Relaxed surfaces of LiBO2 (Pna21)

Miller indices refer to the conventional cell with roughly a = 4.5 Å, b = 5.9 Å, c = 4.4 Å. A slab's termination, or an adsorbate's site, needn't be the most stable one. Unless it was free, the lattice is the bulk crystal's, which may come from another functional.

A (010) slab (8 B, 8 Li and 16 O atoms), relaxed in r2SCAN:
32
Lattice="4.3603 0 0 0 4.4757 0 0 0 24.8439" pbc="T T F"
O 1.858 2.826 7.035
Li 4.306 2.553 7.069
B 2.265 3.936 7.622
O 3.618 4.318 7.587
O 1.465 0.205 8.511
Li 2.134 1.894 8.684
B 4.356 0.291 8.768
O 4.032 1.715 9.016
O 4.03 3.953 9.965
B 0.018 2.517 10.209
Li 2.116 4.198 10.278
O 1.482 2.408 10.462
O 3.658 2.097 11.425
Li 4.307 0.323 11.689
B 2.199 1.997 11.678
O 1.849 0.575 11.972
O 1.849 2.813 12.872
Li 4.307 2.561 13.155
B 2.199 4.235 13.166
O 3.658 4.334 13.419
O 1.482 0.171 14.382
B 0.018 0.279 14.635
Li 2.116 1.96 14.566
O 4.03 1.716 14.879
O 4.032 3.953 15.828
B 4.356 2.529 16.076
Li 2.134 4.132 16.16
O 1.465 2.443 16.333
B 2.265 1.698 17.222
O 3.618 2.08 17.257
Li 4.306 0.315 17.775
O 1.858 0.588 17.809

A (100) slab (12 B, 12 Li and 24 O atoms), relaxed in r2SCAN:
48
Lattice="4.3603 0 0 0 5.8501 0 0 0 26.3523" pbc="T T F"
Li 2.149 5.044 6.949
O 4.048 4.84 7.041
O 3.623 2.433 7.485
B 2.284 2.288 7.701
O 1.487 3.392 7.694
Li 4.296 0.656 7.765
B 4.333 3.74 7.801
O 1.831 1.024 8.101
O 4.06 3.899 9.309
O 3.643 0.458 9.645
B 2.2 0.696 9.57
Li 2.124 3.707 9.572
O 1.467 5.382 9.993
Li 4.311 2.185 10.1
B 0.003 5.106 10.08
O 1.861 1.921 10.349
O 4.022 4.858 11.521
B 2.198 2.195 11.787
Li 2.122 5.139 11.774
O 3.656 2.449 11.899
O 1.474 3.405 12.201
B 0.012 3.66 12.317
Li 4.305 0.72 12.366
O 1.85 1.003 12.6
O 4.031 3.928 13.752
B 2.192 0.735 14.035
Li 2.124 3.645 13.986
O 3.654 0.48 14.151
O 1.475 5.374 14.453
Li 4.302 2.214 14.578
B 0.018 5.12 14.565
O 1.841 1.933 14.831
O 4.041 4.846 16.003
B 2.183 2.181 16.272
Li 2.131 5.11 16.252
O 3.647 2.457 16.36
O 1.463 3.383 16.708
Li 4.304 0.782 16.78
B 0.02 3.621 16.783
O 1.88 0.974 17.043
O 4.011 3.949 18.252
B 2.153 0.815 18.552
Li 2.116 3.581 18.587
O 3.667 0.467 18.658
B 0.104 5.213 18.651
O 1.443 5.358 18.868
O 1.868 1.915 19.311
Li 4.329 2.119 19.403

A (010) slab (12 B, 12 Li and 24 O atoms), relaxed in r2SCAN with the first 24 atoms held:
48
Lattice="4.3603 0 0 0 4.4757 0 0 0 30.694" pbc="T T F"
O 3.652 2.082 11.433
Li 4.31 0.307 11.678
B 2.197 1.976 11.69
O 1.854 0.552 11.964
O 1.854 2.789 12.88
Li 4.31 2.545 13.166
B 2.197 4.214 13.154
O 3.652 4.32 13.411
O 1.472 0.155 14.358
B 0.016 0.262 14.615
Li 2.13 1.931 14.603
O 4.034 1.686 14.889
O 4.034 3.924 15.805
B 0.016 2.5 16.079
Li 2.13 4.168 16.091
O 1.472 2.393 16.336
O 3.652 2.082 17.283
Li 4.31 0.307 17.528
B 2.197 1.976 17.54
O 1.854 0.552 17.814
O 1.854 2.789 18.73
Li 4.31 2.545 19.016
B 2.197 4.214 19.004
O 3.652 4.32 19.261
O 1.855 2.808 7.04
Li 4.302 2.534 7.074
B 2.261 3.918 7.625
O 3.615 4.301 7.589
O 1.462 0.188 8.513
Li 2.13 1.877 8.692
B 4.353 0.273 8.77
O 4.028 1.697 9.022
O 4.027 3.935 9.966
B 0.014 2.499 10.216
Li 2.115 4.175 10.276
O 1.476 2.391 10.472
O 1.476 0.153 20.222
Li 2.115 1.937 20.419
B 0.014 0.261 20.478
O 4.027 1.697 20.728
O 4.028 3.934 21.672
B 4.353 2.511 21.924
Li 2.13 4.115 22.002
O 1.462 2.426 22.181
B 2.261 1.681 23.069
O 3.615 2.063 23.105
Li 4.302 0.297 23.62
O 1.855 0.57 23.654
